Relaxed structures from a DFT study of an α-In2Se3-type monolayer of In2Se3; at +1% biaxial strain

They can include metastable forms, forms that only their symmetry keeps from distorting, and reference structures, such as a clean host or a free molecule. Many lattices were held, and may come from another functional.

A free-standing sheet (2 In and 3 Se atoms), relaxed in r2SCAN+rVV10:
5
Lattice="3.5259 -2.0357 0 3.5259 2.0357 0 0 0 21" pbc="T T F"
Se 5.641 0 7.381
In 0.94 0 8.656
Se 3.291 0 10.5
In 5.641 0 12.344
Se 0.94 0 13.619

A free-standing sheet (2 In and 3 Se atoms), relaxed in r2SCAN+rVV10:
5
Lattice="3.5259 -2.0357 0 3.5259 2.0357 0 0 0 21" pbc="T T F"
Se 5.855 0 7.305
In 1.124 0 8.56
Se 2.853 0 10.542
In 5.692 0 12.405
Se 0.931 0 13.689

A free-standing sheet (2 In and 3 Se atoms), relaxed in r2SCAN+rVV10:
5
Lattice="3.5259 -2.0357 0 3.5259 2.0357 0 0 0 21" pbc="T T F"
Se 2.821 0 7.151
In 5.171 0 8.37
Se 5.171 0 10.882
In 2.821 0 12.555
Se 0.47 0 13.848

A free-standing sheet (2 In and 3 Se atoms), relaxed in r2SCAN+rVV10:
5
Lattice="3.5259 -2.0357 0 3.5259 2.0357 0 0 0 21" pbc="T T F"
Se 5.751 -0.006 7.32
In 1.035 -0.061 8.592
Se 2.926 0.211 10.5
In 5.741 -0.052 12.408
Se 1.001 -0.092 13.68

A free-standing sheet (2 In and 3 Se atoms), relaxed in r2SCAN+rVV10 while held at one point of the path of reversal:
5
Lattice="3.5259 -2.0357 0 3.5259 2.0357 0 0 0 21" pbc="T T F"
Se 5.752 -0.006 7.324
In 1.035 -0.06 8.596
Se 2.925 0.211 10.504
In 5.741 -0.053 12.414
Se 1.001 -0.092 13.685

A free-standing sheet (2 In and 3 Se atoms), relaxed in r2SCAN:
5
Lattice="3.5451 -2.0467 0 3.5451 2.0467 0 0 0 21" pbc="T T F"
Se 5.672 0 7.385
In 0.945 0 8.65
Se 3.309 0 10.5
In 5.672 0 12.35
Se 0.945 0 13.615

A free-standing sheet (2 In and 3 Se atoms), relaxed in r2SCAN:
5
Lattice="3.5451 -2.0467 0 3.5451 2.0467 0 0 0 21" pbc="T T F"
Se 0 0 7.096
In 2.364 0 8.306
Se 2.363 0 10.821
In 4.727 0 12.496
Se 0 0 13.782

A free-standing sheet (2 In and 3 Se atoms), relaxed in r2SCAN:
5
Lattice="3.5451 -2.0467 0 3.5451 2.0467 0 0 0 21" pbc="T T F"
Se 2.836 0 7.157
In 5.199 0 8.366
Se 5.199 0 10.883
In 2.836 0 12.557
Se 0.473 0 13.842

A free-standing sheet (2 In and 3 Se atoms), relaxed in r2SCAN:
5
Lattice="3.5451 -2.0467 0 3.5451 2.0467 0 0 0 21" pbc="T T F"
Se 5.81 0.024 7.311
In 1.063 -0.034 8.572
Se 2.916 0.227 10.5
In 5.761 -0.085 12.428
Se 0.994 -0.131 13.689

A free-standing sheet (2 In and 3 Se atoms), relaxed in r2SCAN while held at one point of the path of reversal:
5
Lattice="3.5451 -2.0467 0 3.5451 2.0467 0 0 0 21" pbc="T T F"
Se 5.81 0.024 7.316
In 1.063 -0.034 8.577
Se 2.917 0.228 10.504
In 5.76 -0.086 12.432
Se 0.994 -0.131 13.693

A free-standing sheet (2 In and 3 Se atoms), relaxed in PBEsol:
5
Lattice="3.5194 -2.032 0 3.5194 2.032 0 0 0 21" pbc="T T F"
Se 5.631 0 7.394
In 0.939 0 8.673
Se 3.285 0 10.5
In 5.631 0 12.327
Se 0.939 0 13.606

A free-standing sheet (2 In and 3 Se atoms), relaxed in PBEsol:
5
Lattice="3.5194 -2.032 0 3.5194 2.032 0 0 0 21" pbc="T T F"
Se 0 0 7.161
In 2.347 0 8.389
Se 2.346 -0.001 10.907
In 4.692 0 12.551
Se 3.519 -2.032 13.851

A free-standing sheet (2 In and 3 Se atoms), relaxed in PBEsol:
5
Lattice="3.5194 -2.032 0 3.5194 2.032 0 0 0 21" pbc="T T F"
Se 5.786 0 7.334
In 1.065 0 8.597
Se 2.881 0 10.523
In 5.721 0 12.379
Se 0.971 0 13.666

A free-standing sheet (2 In and 3 Se atoms), relaxed in PBEsol:
5
Lattice="3.5194 -2.032 0 3.5194 2.032 0 0 0 21" pbc="T T F"
Se 2.816 0 7.156
In 5.162 0 8.383
Se 5.162 0 10.902
In 2.816 0 12.545
Se 0.469 0 13.843

A free-standing sheet (2 In and 3 Se atoms), relaxed in PBEsol:
5
Lattice="3.5194 -2.032 0 3.5194 2.032 0 0 0 21" pbc="T T F"
Se 5.729 -0.019 7.337
In 1.021 -0.072 8.614
Se 2.935 0.202 10.5
In 5.735 -0.035 12.386
Se 1.004 -0.075 13.663

A free-standing sheet (2 In and 3 Se atoms), relaxed in PBEsol while held at one point of the path of reversal:
5
Lattice="3.5194 -2.032 0 3.5194 2.032 0 0 0 21" pbc="T T F"
Se 5.729 -0.02 7.342
In 1.02 -0.073 8.619
Se 2.936 0.202 10.504
In 5.735 -0.035 12.391
Se 1.005 -0.074 13.667

A free-standing sheet (2 In and 3 Se atoms), relaxed in LDA:
5
Lattice="3.485 -2.0121 0 3.485 2.0121 0 0 0 21" pbc="T T F"
Se 5.576 0 7.415
In 0.929 0 8.688
Se 3.253 0 10.5
In 5.576 0 12.312
Se 0.929 0 13.585

A free-standing sheet (2 In and 3 Se atoms), relaxed in LDA:
5
Lattice="3.485 -2.0121 0 3.485 2.0121 0 0 0 21" pbc="T T F"
Se 0.001 0 7.183
In 2.325 0.001 8.403
Se 2.323 -0.001 10.903
In 4.646 0 12.535
Se 6.968 0 13.83

A free-standing sheet (2 In and 3 Se atoms), relaxed in LDA:
5
Lattice="3.485 -2.0121 0 3.485 2.0121 0 0 0 21" pbc="T T F"
Se 5.704 0 7.365
In 1.032 0 8.625
Se 2.875 0 10.515
In 5.676 0 12.358
Se 0.977 0 13.638

A free-standing sheet (2 In and 3 Se atoms), relaxed in LDA:
5
Lattice="3.485 -2.0121 0 3.485 2.0121 0 0 0 21" pbc="T T F"
Se 2.788 0 7.177
In 5.111 0 8.397
Se 5.111 0 10.898
In 2.788 0 12.529
Se 0.465 0 13.822

A free-standing sheet (2 In and 3 Se atoms), relaxed in LDA:
5
Lattice="3.485 -2.0121 0 3.485 2.0121 0 0 0 21" pbc="T T F"
Se 5.663 -0.027 7.365
In 1.003 -0.075 8.636
Se 2.922 0.191 10.5
In 5.678 -0.026 12.364
Se 0.996 -0.062 13.635

A free-standing sheet (2 In and 3 Se atoms), relaxed in LDA while held at one point of the path of reversal:
5
Lattice="3.485 -2.0121 0 3.485 2.0121 0 0 0 21" pbc="T T F"
Se 5.663 -0.027 7.37
In 1.003 -0.076 8.641
Se 2.923 0.191 10.504
In 5.678 -0.027 12.369
Se 0.997 -0.061 13.64
